Relaxed structures from a DFT study of these cases:
- (ethylcyclopentadienyl)(pyrrolyl)ruthenium adsorbed on bare Cu(111)
- the reaction Ru(EtCp)(NC4H4) → Ru(EtCp)* + NC4H4* (Ru(EtCp)(NC4H4) = (ethylcyclopentadienyl)(pyrrolyl)ruthenium) on bare Cu(111)
- the reaction Ru(EtCp)(NC4H4) → C11H12NRu* + H* (by C-H scission; Ru(EtCp)(NC4H4) = (ethylcyclopentadienyl)(pyrrolyl)ruthenium) on bare Cu(111)
- the reaction Ru(EtCp)(NC4H4) → Ru(NC4H4)* + EtCp* (Ru(EtCp)(NC4H4) = (ethylcyclopentadienyl)(pyrrolyl)ruthenium) on bare Cu(111)

They can include metastable forms and reference structures, such as a clean host or a free molecule. Learned potentials proposed many of the starting structures, and made any amorphous part.

A slab (C11Cu64H13NRu), relaxed in r2SCAN+rVV10 with the first 32 atoms held:
90
Lattice="10.07 0 0 -5.035 8.7209 0 0 0 27.5" pbc="T T F"
Cu 0 1.454 6
Cu 2.518 1.454 6
Cu 5.035 1.454 6
Cu 7.552 1.454 6
Cu -1.259 3.634 6
Cu 1.259 3.634 6
Cu 3.776 3.634 6
Cu 6.294 3.634 6
Cu -2.518 5.814 6
Cu 0 5.814 6
Cu 2.518 5.814 6
Cu 5.035 5.814 6
Cu -3.776 7.994 6
Cu -1.259 7.994 6
Cu 1.259 7.994 6
Cu 3.776 7.994 6
Cu 1.259 0.727 8.056
Cu 3.776 0.727 8.056
Cu 6.294 0.727 8.056
Cu 8.811 0.727 8.056
Cu 0 2.907 8.056
Cu 2.518 2.907 8.056
Cu 5.035 2.907 8.056
Cu 7.552 2.907 8.056
Cu -1.259 5.087 8.056
Cu 1.259 5.087 8.056
Cu 3.776 5.087 8.056
Cu 6.294 5.087 8.056
Cu -2.518 7.267 8.056
Cu 0 7.267 8.056
Cu 2.518 7.267 8.056
Cu 5.035 7.267 8.056
Cu 7.546 0.007 10.094
Cu 10.063 0.003 10.092
Cu 1.251 2.183 10.091
Cu 3.767 2.186 10.093
Cu 6.289 2.186 10.09
Cu 8.801 2.186 10.09
Cu -0.012 4.364 10.092
Cu 2.51 4.366 10.099
Cu 5.028 4.366 10.101
Cu 7.545 4.361 10.089
Cu 1.251 6.545 10.097
Cu 3.768 6.545 10.101
Cu 6.283 6.546 10.094
Cu -1.266 6.564 10.131
Cu -2.508 8.713 10.14
Cu -0.024 8.715 10.132
Cu -0.018 1.461 12.111
Cu 2.502 1.481 12.122
Cu 5.035 1.49 12.104
Cu 7.544 1.462 12.136
Cu -1.271 3.636 12.135
Cu 1.245 3.64 12.13
Cu 3.765 3.646 12.139
Cu 6.284 3.639 12.145
Cu -2.549 5.795 12.102
Cu 0.005 5.796 12.118
Cu 2.512 5.818 12.143
Cu 5.019 5.817 12.147
Cu -3.812 7.992 12.129
Cu 1.278 7.998 12.117
Cu 3.766 8.001 12.145
Cu -1.27 8.001 12.305
N -1.095 7.883 14.32
H 0.773 1.407 14.426
H 5.296 0.788 14.698
H 2.928 3.192 14.712
H -2.207 6.084 14.705
C -1.562 6.845 15.12
C -0.259 8.659 15.118
H 0.736 4.278 15.228
C 1.07 1.212 15.45
H 2.079 5.389 15.486
C 2.6 3.296 15.754
C 1.618 4.466 15.847
H 4.987 8.059 15.93
Ru -2.237 8.709 15.997
C 0.637 0.112 16.244
C 1.984 2.012 16.205
H 3.497 3.501 16.345
C -0.997 6.939 16.417
C -0.167 8.095 16.416
H 1.284 4.622 16.876
H -1.163 6.253 17.232
H 0.431 8.471 17.231
C 1.284 0.219 17.514
C 2.109 1.389 17.489
H 2.731 1.744 18.299
H -3.861 8.26 18.345

A slab (C11Cu64H13NRu), relaxed in r2SCAN+rVV10 with the first 32 atoms held:
90
Lattice="10.07 0 0 -5.035 8.7209 0 0 0 27.5" pbc="T T F"
Cu 0 1.454 6
Cu 2.518 1.454 6
Cu 5.035 1.454 6
Cu 7.552 1.454 6
Cu -1.259 3.634 6
Cu 1.259 3.634 6
Cu 3.776 3.634 6
Cu 6.294 3.634 6
Cu -2.518 5.814 6
Cu 0 5.814 6
Cu 2.518 5.814 6
Cu 5.035 5.814 6
Cu -3.776 7.994 6
Cu -1.259 7.994 6
Cu 1.259 7.994 6
Cu 3.776 7.994 6
Cu 1.259 0.727 8.056
Cu 3.776 0.727 8.056
Cu 6.294 0.727 8.056
Cu 8.811 0.727 8.056
Cu 0 2.907 8.056
Cu 2.518 2.907 8.056
Cu 5.035 2.907 8.056
Cu 7.552 2.907 8.056
Cu -1.259 5.087 8.056
Cu 1.259 5.087 8.056
Cu 3.776 5.087 8.056
Cu 6.294 5.087 8.056
Cu -2.518 7.267 8.056
Cu 0 7.267 8.056
Cu 2.518 7.267 8.056
Cu 5.035 7.267 8.056
Cu 2.509 0.005 10.093
Cu 5.033 0.006 10.09
Cu 7.545 0.005 10.098
Cu 10.059 0.002 10.092
Cu 1.252 2.183 10.092
Cu 3.77 2.185 10.1
Cu 6.288 2.181 10.089
Cu 8.801 2.187 10.095
Cu -2.525 4.387 10.135
Cu -0.009 4.369 10.097
Cu 2.513 4.369 10.094
Cu 5.027 4.367 10.093
Cu -3.769 6.537 10.132
Cu -1.284 6.535 10.137
Cu 1.25 6.548 10.098
Cu 3.768 6.549 10.093
Cu -0.009 1.459 12.13
Cu 2.51 1.465 12.14
Cu 5.028 1.459 12.145
Cu 7.543 1.457 12.136
Cu -1.257 3.623 12.126
Cu 1.26 3.636 12.11
Cu 3.764 3.637 12.14
Cu 6.267 3.613 12.103
Cu 0.014 5.821 12.134
Cu 2.508 5.822 12.143
Cu 4.996 5.816 12.118
Cu -3.796 8.027 12.118
Cu -1.253 8.03 12.103
Cu 1.252 8.002 12.143
Cu 3.764 8.001 12.139
Cu -2.526 5.82 12.304
N -2.688 5.919 14.323
H 0.559 3.779 14.41
H 8.539 1.93 14.726
H 6.106 4.23 14.704
H -1.658 7.767 14.706
C 6.588 5.103 15.123
C -2.264 6.975 15.124
H 0.692 0.908 15.245
C 0.265 3.973 15.435
H 4.416 8.485 15.522
C 8.874 1.844 15.767
C -0.182 0.704 15.87
H 1.324 5.888 15.888
Ru -1.5 5.14 15.992
C -0.615 3.149 16.205
C 0.669 5.095 16.216
H 7.985 1.62 16.364
C 6.478 5.658 16.423
C -2.816 6.852 16.423
H 0.159 0.569 16.9
H 5.903 5.253 17.241
H -2.676 7.541 17.24
C -0.748 3.778 17.486
C 0.038 4.975 17.493
H -1.35 3.411 18.304
H 0.134 5.666 18.317

A slab (C11Cu64H13NRu), relaxed in r2SCAN+rVV10 with the first 32 atoms held:
90
Lattice="10.07 0 0 -5.035 8.7209 0 0 0 27.5" pbc="T T F"
Cu 0 1.454 6
Cu 2.518 1.454 6
Cu 5.035 1.454 6
Cu 7.552 1.454 6
Cu -1.259 3.634 6
Cu 1.259 3.634 6
Cu 3.776 3.634 6
Cu 6.294 3.634 6
Cu -2.518 5.814 6
Cu 0 5.814 6
Cu 2.518 5.814 6
Cu 5.035 5.814 6
Cu -3.776 7.994 6
Cu -1.259 7.994 6
Cu 1.259 7.994 6
Cu 3.776 7.994 6
Cu 1.259 0.727 8.056
Cu 3.776 0.727 8.056
Cu 6.294 0.727 8.056
Cu 8.811 0.727 8.056
Cu 0 2.907 8.056
Cu 2.518 2.907 8.056
Cu 5.035 2.907 8.056
Cu 7.552 2.907 8.056
Cu -1.259 5.087 8.056
Cu 1.259 5.087 8.056
Cu 3.776 5.087 8.056
Cu 6.294 5.087 8.056
Cu -2.518 7.267 8.056
Cu 0 7.267 8.056
Cu 2.518 7.267 8.056
Cu 5.035 7.267 8.056
Cu 2.507 0.001 10.094
Cu 5.026 0.004 10.096
Cu 7.549 0.004 10.09
Cu 10.063 0.002 10.092
Cu 1.251 2.187 10.093
Cu 3.769 2.185 10.097
Cu 6.285 2.185 10.1
Cu 8.804 2.183 10.089
Cu -0.008 4.386 10.137
Cu 2.509 4.364 10.097
Cu 5.028 4.366 10.098
Cu 7.544 4.364 10.094
Cu -1.25 6.536 10.132
Cu 1.235 6.534 10.134
Cu 3.77 6.546 10.092
Cu 6.284 6.548 10.092
Cu -0.011 1.452 12.115
Cu 2.508 1.457 12.134
Cu 5.025 1.464 12.144
Cu 7.543 1.457 12.138
Cu -1.286 3.616 12.115
Cu 1.262 3.623 12.128
Cu 3.773 3.635 12.135
Cu 6.279 3.636 12.143
Cu -2.559 5.814 12.109
Cu 2.54 5.813 12.117
Cu 5.026 5.819 12.147
Cu -3.789 8 12.139
Cu -1.279 8.024 12.123
Cu 1.262 8.027 12.108
Cu 3.77 7.999 12.134
Cu -0.008 5.817 12.298
N -0.062 5.964 14.316
H 0.799 2.078 14.579
H -2.002 5.135 14.717
H 1.763 7.037 14.679
H 8.786 0.956 15.049
H 3.081 3.432 14.956
H 8.076 2.562 15.13
C -1.14 5.64 15.131
C 0.85 6.649 15.109
C 1.087 2.572 15.498
C 8.263 1.654 15.709
C 2.304 3.295 15.696
H 7.298 1.21 15.958
Ru 0.621 4.665 15.954
C -0.932 6.148 16.437
C 0.339 6.791 16.425
C 0.315 2.628 16.698
C -0.996 1.956 16.962
C 2.296 3.805 17.026
H 0.821 7.303 17.243
H -1.615 6.068 17.267
H 9.276 1.019 17.498
H 3.069 4.405 17.481
C 1.067 3.406 17.64
H 8.494 2.578 17.651
H 0.755 3.639 18.648

A slab (C11Cu64H13NRu), relaxed in r2SCAN+rVV10 with the first 32 atoms held:
90
Lattice="10.07 0 0 -5.035 8.7209 0 0 0 27.5" pbc="T T F"
Cu 0 1.454 6
Cu 2.518 1.454 6
Cu 5.035 1.454 6
Cu 7.552 1.454 6
Cu -1.259 3.634 6
Cu 1.259 3.634 6
Cu 3.776 3.634 6
Cu 6.294 3.634 6
Cu -2.518 5.814 6
Cu 0 5.814 6
Cu 2.518 5.814 6
Cu 5.035 5.814 6
Cu -3.776 7.994 6
Cu -1.259 7.994 6
Cu 1.259 7.994 6
Cu 3.776 7.994 6
Cu 1.259 0.727 8.056
Cu 3.776 0.727 8.056
Cu 6.294 0.727 8.056
Cu 8.811 0.727 8.056
Cu 0 2.907 8.056
Cu 2.518 2.907 8.056
Cu 5.035 2.907 8.056
Cu 7.552 2.907 8.056
Cu -1.259 5.087 8.056
Cu 1.259 5.087 8.056
Cu 3.776 5.087 8.056
Cu 6.294 5.087 8.056
Cu -2.518 7.267 8.056
Cu 0 7.267 8.056
Cu 2.518 7.267 8.056
Cu 5.035 7.267 8.056
Cu 2.507 0.003 10.094
Cu 5.026 0.005 10.098
Cu 7.547 0.003 10.092
Cu 10.062 0.003 10.091
Cu 1.251 2.187 10.094
Cu 3.769 2.186 10.099
Cu 6.285 2.185 10.101
Cu 8.803 2.185 10.09
Cu -0.007 4.386 10.137
Cu 2.51 4.364 10.096
Cu 5.027 4.367 10.099
Cu 7.544 4.364 10.093
Cu -1.25 6.537 10.131
Cu 1.234 6.536 10.133
Cu 3.77 6.548 10.091
Cu 6.283 6.549 10.09
Cu -0.01 1.454 12.113
Cu 2.508 1.459 12.138
Cu 5.024 1.464 12.144
Cu 7.543 1.457 12.137
Cu -1.287 3.62 12.116
Cu 1.266 3.625 12.13
Cu 3.773 3.637 12.141
Cu 6.278 3.638 12.141
Cu -2.561 5.815 12.103
Cu 2.54 5.814 12.109
Cu 5.025 5.822 12.146
Cu -3.79 8.002 12.137
Cu -1.28 8.026 12.123
Cu 1.26 8.025 12.116
Cu 3.77 8.001 12.136
Cu -0.011 5.818 12.298
N -0.053 5.961 14.317
H -0.138 1.981 14.551
H -2.131 5.582 14.704
H 1.964 6.593 14.701
H 2.406 2.764 14.906
H 7.683 1.332 15.042
H 7.337 3.054 15.12
C -1.181 5.878 15.125
C 0.984 6.415 15.123
C 0.271 2.386 15.469
C 7.327 2.128 15.701
C 1.625 2.803 15.655
Ru 0.31 4.524 15.943
H 6.29 1.9 15.954
C -0.873 6.312 16.438
C 0.51 6.655 16.438
C -0.454 2.606 16.678
C 8.189 2.25 16.951
C 1.75 3.288 16.988
H -1.562 6.38 17.264
H 1.09 7.035 17.264
H 2.647 3.689 17.437
H 8.177 1.296 17.495
H 7.765 2.991 17.635
C 0.468 3.181 17.616
H 0.23 3.472 18.629

A slab (C11Cu64H13NRu), relaxed in r2SCAN+rVV10 with the first 32 atoms held:
90
Lattice="10.07 0 0 -5.035 8.7209 0 0 0 27.5" pbc="T T F"
Cu 0 1.454 6
Cu 2.518 1.454 6
Cu 5.035 1.454 6
Cu 7.552 1.454 6
Cu -1.259 3.634 6
Cu 1.259 3.634 6
Cu 3.776 3.634 6
Cu 6.294 3.634 6
Cu -2.518 5.814 6
Cu 0 5.814 6
Cu 2.518 5.814 6
Cu 5.035 5.814 6
Cu -3.776 7.994 6
Cu -1.259 7.994 6
Cu 1.259 7.994 6
Cu 3.776 7.994 6
Cu 1.259 0.727 8.056
Cu 3.776 0.727 8.056
Cu 6.294 0.727 8.056
Cu 8.811 0.727 8.056
Cu 0 2.907 8.056
Cu 2.518 2.907 8.056
Cu 5.035 2.907 8.056
Cu 7.552 2.907 8.056
Cu -1.259 5.087 8.056
Cu 1.259 5.087 8.056
Cu 3.776 5.087 8.056
Cu 6.294 5.087 8.056
Cu -2.518 7.267 8.056
Cu 0 7.267 8.056
Cu 2.518 7.267 8.056
Cu 5.035 7.267 8.056
Cu -0.004 0.008 10.088
Cu 2.507 0.009 10.09
Cu 1.252 2.185 10.099
Cu 3.767 2.183 10.098
Cu 6.285 2.183 10.097
Cu 8.806 2.183 10.094
Cu -0.004 4.363 10.092
Cu 2.507 4.364 10.093
Cu 5.024 4.366 10.095
Cu 7.546 4.366 10.095
Cu -1.267 6.546 10.093
Cu 3.768 6.544 10.093
Cu 6.285 6.548 10.099
Cu 1.251 6.563 10.131
Cu 0.01 8.715 10.136
Cu 2.491 8.714 10.132
Cu -0.005 1.459 12.137
Cu 2.505 1.461 12.143
Cu 5.014 1.478 12.129
Cu 7.553 1.478 12.119
Cu -1.267 3.64 12.132
Cu 1.25 3.637 12.139
Cu 3.765 3.639 12.14
Cu 6.283 3.648 12.119
Cu -2.533 5.819 12.138
Cu -0.028 5.798 12.114
Cu 2.526 5.797 12.118
Cu 5.031 5.817 12.141
Cu -3.786 8.002 12.145
Cu -1.302 8 12.107
Cu 3.799 7.999 12.101
Cu 1.246 8.002 12.301
N 1.281 7.791 14.316
H 8.153 3.055 14.53
H 5.529 2.89 14.575
H -0.789 7.374 14.713
H 3.398 7.884 14.669
C 0.212 7.408 15.12
C 2.426 7.685 15.098
H 0.331 2.656 15.461
H -0.622 1.175 15.557
C 5.719 2.521 15.576
C 8.276 2.989 15.619
C -0.537 2.194 15.938
Ru 6.162 0.425 16.035
H -1.674 4.026 15.961
C 7.007 2.451 16.198
H 3.678 1.934 16.271
C 0.68 7.024 16.401
C 2.092 7.202 16.389
C 4.736 2.012 16.472
H -0.347 2.142 17.013
H 0.074 6.664 17.217
H 2.784 6.999 17.19
C 6.806 1.88 17.496
C 5.41 1.61 17.666
H 7.578 1.68 18.225
H 4.951 1.176 18.542

A slab (C11Cu64H13NRu), relaxed in r2SCAN+rVV10 with the first 32 atoms held:
90
Lattice="10.07 0 0 -5.035 8.7209 0 0 0 27.5" pbc="T T F"
Cu 0 1.454 6
Cu 2.518 1.454 6
Cu 5.035 1.454 6
Cu 7.552 1.454 6
Cu -1.259 3.634 6
Cu 1.259 3.634 6
Cu 3.776 3.634 6
Cu 6.294 3.634 6
Cu -2.518 5.814 6
Cu 0 5.814 6
Cu 2.518 5.814 6
Cu 5.035 5.814 6
Cu -3.776 7.994 6
Cu -1.259 7.994 6
Cu 1.259 7.994 6
Cu 3.776 7.994 6
Cu 1.259 0.727 8.056
Cu 3.776 0.727 8.056
Cu 6.294 0.727 8.056
Cu 8.811 0.727 8.056
Cu 0 2.907 8.056
Cu 2.518 2.907 8.056
Cu 5.035 2.907 8.056
Cu 7.552 2.907 8.056
Cu -1.259 5.087 8.056
Cu 1.259 5.087 8.056
Cu 3.776 5.087 8.056
Cu 6.294 5.087 8.056
Cu -2.518 7.267 8.056
Cu 0 7.267 8.056
Cu 2.518 7.267 8.056
Cu 5.035 7.267 8.056
Cu 2.507 0.026 10.135
Cu 5.026 0.005 10.097
Cu 7.547 0.006 10.096
Cu 10.061 0.004 10.093
Cu 1.266 2.176 10.132
Cu 3.751 2.174 10.135
Cu 6.286 2.186 10.094
Cu 8.801 2.187 10.093
Cu -0.011 4.361 10.091
Cu 2.508 4.365 10.095
Cu 5.03 4.365 10.09
Cu 7.544 4.364 10.097
Cu -1.27 6.547 10.094
Cu 1.252 6.546 10.095
Cu 3.768 6.545 10.1
Cu 6.285 6.542 10.09
Cu -0.042 1.454 12.111
Cu 5.053 1.457 12.125
Cu 7.541 1.46 12.146
Cu -1.273 3.64 12.138
Cu 6.284 3.639 12.136
Cu 1.237 3.664 12.121
Cu 3.778 3.667 12.107
Cu -2.531 5.816 12.128
Cu -0.011 5.816 12.126
Cu 2.506 5.825 12.142
Cu 5.024 5.817 12.144
Cu -3.806 7.975 12.111
Cu -1.259 7.985 12.123
Cu 1.258 7.998 12.126
Cu 3.761 7.996 12.142
Cu 2.508 1.457 12.302
N 2.4 1.589 14.32
H -0.184 7.277 14.404
H -2.72 6.133 14.65
H 0.653 0.396 14.699
H 3.969 3.006 14.703
C 1.387 1.068 15.12
C 3.14 2.451 15.122
H -0.959 4.463 15.261
C -0.428 7.54 15.427
H 7.493 3.801 15.476
C -2.473 5.955 15.706
C -1.878 4.554 15.847
H 6.194 0.308 15.931
Ru 3.278 0.467 15.986
C -1.531 7.016 16.171
C 0.287 8.47 16.235
H -3.413 6.029 16.259
C 1.462 1.625 16.422
C 2.579 2.509 16.422
H -1.641 4.328 16.89
H 0.79 1.423 17.24
H 2.931 3.114 17.241
C -1.488 7.636 17.462
C -0.372 8.532 17.503
H 4.952 0.427 18.342
H -2.189 7.46 18.265

A slab (C11Cu64H13NRu), relaxed in r2SCAN+rVV10 with the first 32 atoms held:
90
Lattice="10.07 0 0 -5.035 8.7209 0 0 0 27.5" pbc="T T F"
Cu 0 1.454 6
Cu 2.518 1.454 6
Cu 5.035 1.454 6
Cu 7.552 1.454 6
Cu -1.259 3.634 6
Cu 1.259 3.634 6
Cu 3.776 3.634 6
Cu 6.294 3.634 6
Cu -2.518 5.814 6
Cu 0 5.814 6
Cu 2.518 5.814 6
Cu 5.035 5.814 6
Cu -3.776 7.994 6
Cu -1.259 7.994 6
Cu 1.259 7.994 6
Cu 3.776 7.994 6
Cu 1.259 0.727 8.056
Cu 3.776 0.727 8.056
Cu 6.294 0.727 8.056
Cu 8.811 0.727 8.056
Cu 0 2.907 8.056
Cu 2.518 2.907 8.056
Cu 5.035 2.907 8.056
Cu 7.552 2.907 8.056
Cu -1.259 5.087 8.056
Cu 1.259 5.087 8.056
Cu 3.776 5.087 8.056
Cu 6.294 5.087 8.056
Cu -2.518 7.267 8.056
Cu 0 7.267 8.056
Cu 2.518 7.267 8.056
Cu 5.035 7.267 8.056
Cu 5.03 8.679 10.025
Cu 2.52 0.008 10.095
Cu 5.039 0.006 10.084
Cu 7.549 0.019 10.116
Cu 1.282 2.205 10.054
Cu 3.776 2.192 10.113
Cu 8.788 2.199 10.06
Cu -0.006 4.362 10.113
Cu 2.509 4.358 10.138
Cu 7.523 4.356 10.125
Cu -1.259 6.542 10.087
Cu 1.261 6.544 10.108
Cu 3.772 6.533 10.131
Cu 6.28 6.536 10.096
Cu 6.298 2.203 10.15
Cu 5.024 4.365 10.18
Cu 0.023 1.383 11.897
Cu 5.028 1.409 12.101
Cu -0.006 5.824 12.143
Cu 2.485 5.822 12.147
Cu -2.497 5.86 12.082
Cu -3.763 8.033 12.12
Cu -1.253 8.001 12.135
Cu 1.259 8.003 12.14
Cu 2.478 1.441 12.165
Cu 7.601 1.471 12.244
Cu 1.172 3.59 12.233
Cu 3.694 3.594 12.187
Cu -1.291 3.667 12.161
Cu 5.044 5.916 12.186
Cu 3.769 8.043 12.158
Cu 6.284 3.608 12.29
Ru -0.402 2.193 14.039
N 5.606 4.036 14.155
C 4.288 3.667 14.342
C 5.633 5.405 14.303
H 6.579 5.931 14.375
H 4.029 2.621 14.459
C 3.489 4.79 14.62
C 4.352 5.91 14.587
H 2.373 8.234 14.725
H 4.107 6.933 14.823
H 2.439 4.781 14.872
H 6.384 1.764 15.086
H -2.275 4.052 15.226
H 0.356 4.612 15.447
C -1.492 3.358 15.482
C -0.097 3.644 15.599
C 1.987 8.522 15.709
C 8.366 1.967 15.765
H 0.97 8.131 15.784
C 7.024 1.314 15.85
C 0.572 2.427 15.946
C -0.417 1.398 16.049
H 1.635 2.303 16.091
H 9.85 0.362 16.28
H 2.592 8.037 16.48
H 6.584 1.593 16.817

A slab (C11Cu64H13NRu), relaxed in r2SCAN+rVV10 with the first 32 atoms held:
90
Lattice="10.07 0 0 -5.035 8.7209 0 0 0 27.5" pbc="T T F"
Cu 0 1.454 6
Cu 2.518 1.454 6
Cu 5.035 1.454 6
Cu 7.552 1.454 6
Cu -1.259 3.634 6
Cu 1.259 3.634 6
Cu 3.776 3.634 6
Cu 6.294 3.634 6
Cu -2.518 5.814 6
Cu 0 5.814 6
Cu 2.518 5.814 6
Cu 5.035 5.814 6
Cu -3.776 7.994 6
Cu -1.259 7.994 6
Cu 1.259 7.994 6
Cu 3.776 7.994 6
Cu 1.259 0.727 8.056
Cu 3.776 0.727 8.056
Cu 6.294 0.727 8.056
Cu 8.811 0.727 8.056
Cu 0 2.907 8.056
Cu 2.518 2.907 8.056
Cu 5.035 2.907 8.056
Cu 7.552 2.907 8.056
Cu -1.259 5.087 8.056
Cu 1.259 5.087 8.056
Cu 3.776 5.087 8.056
Cu 6.294 5.087 8.056
Cu -2.518 7.267 8.056
Cu 0 7.267 8.056
Cu 2.518 7.267 8.056
Cu 5.035 7.267 8.056
Cu 0.003 0.009 10.054
Cu 1.238 2.21 10.149
Cu 3.76 2.181 10.084
Cu 6.284 2.181 10.077
Cu 8.816 2.17 10.097
Cu -0.003 4.377 10.125
Cu 2.495 4.352 10.102
Cu 5.021 4.366 10.082
Cu 7.545 4.364 10.074
Cu 1.232 6.53 10.114
Cu -3.777 6.562 10.093
Cu 3.781 6.558 10.09
Cu -2.516 8.711 10.139
Cu -0.027 8.715 10.117
Cu 2.524 8.714 10.091
Cu -1.23 6.542 10.19
Cu 7.505 1.446 12.099
Cu 2.512 1.501 12.122
Cu 5.024 1.479 12.098
Cu -1.317 3.607 12.07
Cu 3.771 3.636 12.121
Cu 6.26 3.629 12.118
Cu -2.564 5.791 12.095
Cu 2.563 5.839 12.057
Cu 5.034 5.794 12.117
Cu 1.27 7.995 12.091
Cu -0.014 1.439 12.164
Cu -3.822 7.995 12.154
Cu 3.774 8.012 12.176
Cu 1.229 3.663 12.31
Cu -1.278 8 12.268
Cu 0.004 5.757 12.351
H 10.064 0.005 13.146
H -1.792 3.595 14.061
C 0.784 4.741 14.053
H 2.62 6.053 14.288
N -1.233 7.981 14.282
H 5.545 0.46 14.637
H -2.95 6.772 14.722
H -0.883 2.28 14.782
C 1.816 5.493 14.755
C -1.236 3.303 14.972
C -0.056 4.2 15.119
C -2.079 7.269 15.123
C -0.248 8.549 15.079
Ru -0.094 6.38 15.303
H 6.979 2.696 15.884
C 7.848 3.309 16.131
C 1.634 5.402 16.16
H 7.498 4.324 16.333
C 0.475 4.605 16.384
C -0.482 8.226 16.439
C -1.651 7.41 16.467
H 2.25 5.864 16.917
H 8.291 2.91 17.046
H 0.058 4.356 17.349
H -2.131 6.99 17.336
H 0.106 8.554 17.281

A slab (C11Cu64H13NRu), relaxed in r2SCAN+rVV10 with the first 32 atoms held:
90
Lattice="10.07 0 0 -5.035 8.7209 0 0 0 27.5" pbc="T T F"
Cu 0 1.454 6
Cu 2.518 1.454 6
Cu 5.035 1.454 6
Cu 7.552 1.454 6
Cu -1.259 3.634 6
Cu 1.259 3.634 6
Cu 3.776 3.634 6
Cu 6.294 3.634 6
Cu -2.518 5.814 6
Cu 0 5.814 6
Cu 2.518 5.814 6
Cu 5.035 5.814 6
Cu -3.776 7.994 6
Cu -1.259 7.994 6
Cu 1.259 7.994 6
Cu 3.776 7.994 6
Cu 1.259 0.727 8.056
Cu 3.776 0.727 8.056
Cu 6.294 0.727 8.056
Cu 8.811 0.727 8.056
Cu 0 2.907 8.056
Cu 2.518 2.907 8.056
Cu 5.035 2.907 8.056
Cu 7.552 2.907 8.056
Cu -1.259 5.087 8.056
Cu 1.259 5.087 8.056
Cu 3.776 5.087 8.056
Cu 6.294 5.087 8.056
Cu -2.518 7.267 8.056
Cu 0 7.267 8.056
Cu 2.518 7.267 8.056
Cu 5.035 7.267 8.056
Cu -0.008 8.696 10.027
Cu 2.5 0.008 10.141
Cu 7.554 0.012 10.139
Cu 1.244 2.168 10.135
Cu 3.75 2.191 10.07
Cu 6.308 2.19 10.074
Cu 8.809 2.168 10.137
Cu -0.002 4.355 10.092
Cu 2.527 4.363 10.089
Cu 5.028 4.371 10.104
Cu 7.543 4.37 10.076
Cu -1.263 6.543 10.091
Cu 1.255 6.543 10.092
Cu -3.782 6.569 10.118
Cu 3.771 6.569 10.116
Cu 10.062 0.005 10.175
Cu 5.017 1.37 11.959
Cu -1.27 3.671 12.108
Cu 1.266 3.665 12.112
Cu 6.313 3.678 12.145
Cu -2.492 5.82 12.107
Cu -0.007 5.811 12.139
Cu 2.482 5.808 12.103
Cu 5.028 5.805 12.117
Cu -1.24 7.976 12.132
Cu 1.211 7.977 12.126
Cu -0.011 1.504 12.223
Cu 2.573 1.491 12.205
Cu 7.466 1.495 12.238
Cu 3.772 3.651 12.204
Cu -3.74 7.988 12.242
Cu 3.706 7.986 12.227
Ru 5.124 2.495 14.023
C 8.875 0.371 14.347
C -4.413 7.662 14.348
C 4.219 7.721 14.332
C 1.107 0.276 14.372
C -0.01 1.183 14.38
H 2.133 0.568 14.571
H 7.882 0.748 14.579
H -0.803 3.161 14.604
H -3.826 6.778 14.565
H 3.555 6.896 14.557
H 0.943 3.078 14.695
C 0.025 2.557 14.996
H 7.085 4.074 15.431
H 4.491 4.969 15.477
C 6.186 3.494 15.577
C 4.832 3.956 15.616
N 6.257 2.133 15.831
C 4.034 2.808 15.883
C 4.948 1.714 16.002
H 2.962 2.772 15.989
H 4.73 0.681 16.23
C -0.077 2.486 16.523
H -1.025 2.034 16.818
H 0.732 1.881 16.941
H -0.02 3.485 16.962

A slab (C11Cu64H13NRu), relaxed in r2SCAN+rVV10 with the first 32 atoms held:
90
Lattice="10.07 0 0 -5.035 8.7209 0 0 0 27.5" pbc="T T F"
Cu 0 1.454 6
Cu 2.518 1.454 6
Cu 5.035 1.454 6
Cu 7.553 1.454 6
Cu -1.259 3.634 6
Cu 1.259 3.634 6
Cu 3.776 3.634 6
Cu 6.294 3.634 6
Cu -2.517 5.814 6
Cu 0 5.814 6
Cu 2.517 5.814 6
Cu 5.035 5.814 6
Cu -3.776 7.994 6
Cu -1.259 7.994 6
Cu 1.259 7.994 6
Cu 3.776 7.994 6
Cu 1.259 0.727 8.055
Cu 3.776 0.727 8.055
Cu 6.294 0.727 8.055
Cu 8.811 0.727 8.055
Cu 0 2.907 8.055
Cu 2.517 2.907 8.055
Cu 5.035 2.907 8.055
Cu 7.552 2.907 8.055
Cu -1.259 5.087 8.055
Cu 1.259 5.087 8.055
Cu 3.776 5.087 8.055
Cu 6.294 5.087 8.055
Cu -2.518 7.267 8.055
Cu 0 7.267 8.055
Cu 2.518 7.267 8.055
Cu 5.035 7.267 8.055
Cu 5.034 0.02 10.104
Cu 7.549 0.017 10.106
Cu 10.065 0 10.099
Cu 1.247 2.191 10.081
Cu 3.778 2.183 10.111
Cu 8.792 2.186 10.119
Cu -0.008 4.363 10.086
Cu 2.51 4.364 10.089
Cu 5.035 4.364 10.11
Cu 7.539 4.36 10.099
Cu -1.261 6.542 10.075
Cu 1.258 6.548 10.092
Cu 3.778 6.537 10.097
Cu 6.284 6.541 10.098
Cu -2.529 8.719 10.092
Cu 6.282 2.18 10.178
Cu 2.465 1.449 12.108
Cu 0.01 1.45 12.126
Cu 1.248 3.638 12.13
Cu -1.243 3.671 12.133
Cu 3.739 3.66 12.114
Cu -2.485 5.839 12.126
Cu 0.01 5.825 12.12
Cu 2.508 5.82 12.138
Cu -3.786 7.981 12.145
Cu -1.274 7.985 12.083
Cu 1.258 7.98 12.117
Cu 3.785 7.98 12.112
Cu 4.95 1.424 12.213
Cu 7.591 1.428 12.205
Cu 6.297 3.669 12.173
Cu 5.016 5.821 12.202
N 6.265 3.084 14.283
Ru 6.477 5.178 14.278
C 7.274 2.144 14.424
C 5.073 2.394 14.375
H 4.138 2.933 14.443
H 8.3 2.462 14.539
C 6.724 0.872 14.619
C 5.315 1.028 14.58
H -2.881 8.064 14.583
H -0.489 6.738 14.701
H 4.571 0.278 14.794
H 2.236 8.686 14.827
H -0.353 4.268 14.949
C -3.174 7.174 15.124
H 4.666 7.291 15.094
C 5.559 6.775 15.412
C -0.787 6.264 15.646
H 1.006 5.064 15.73
C -2.28 6.196 15.683
C -0.076 4.926 15.777
C 5.606 5.582 16.204
C 6.983 5.233 16.373
H -0.459 6.938 16.45
H 4.755 5.04 16.588
H -0.313 4.427 16.719
H 7.353 4.36 16.89
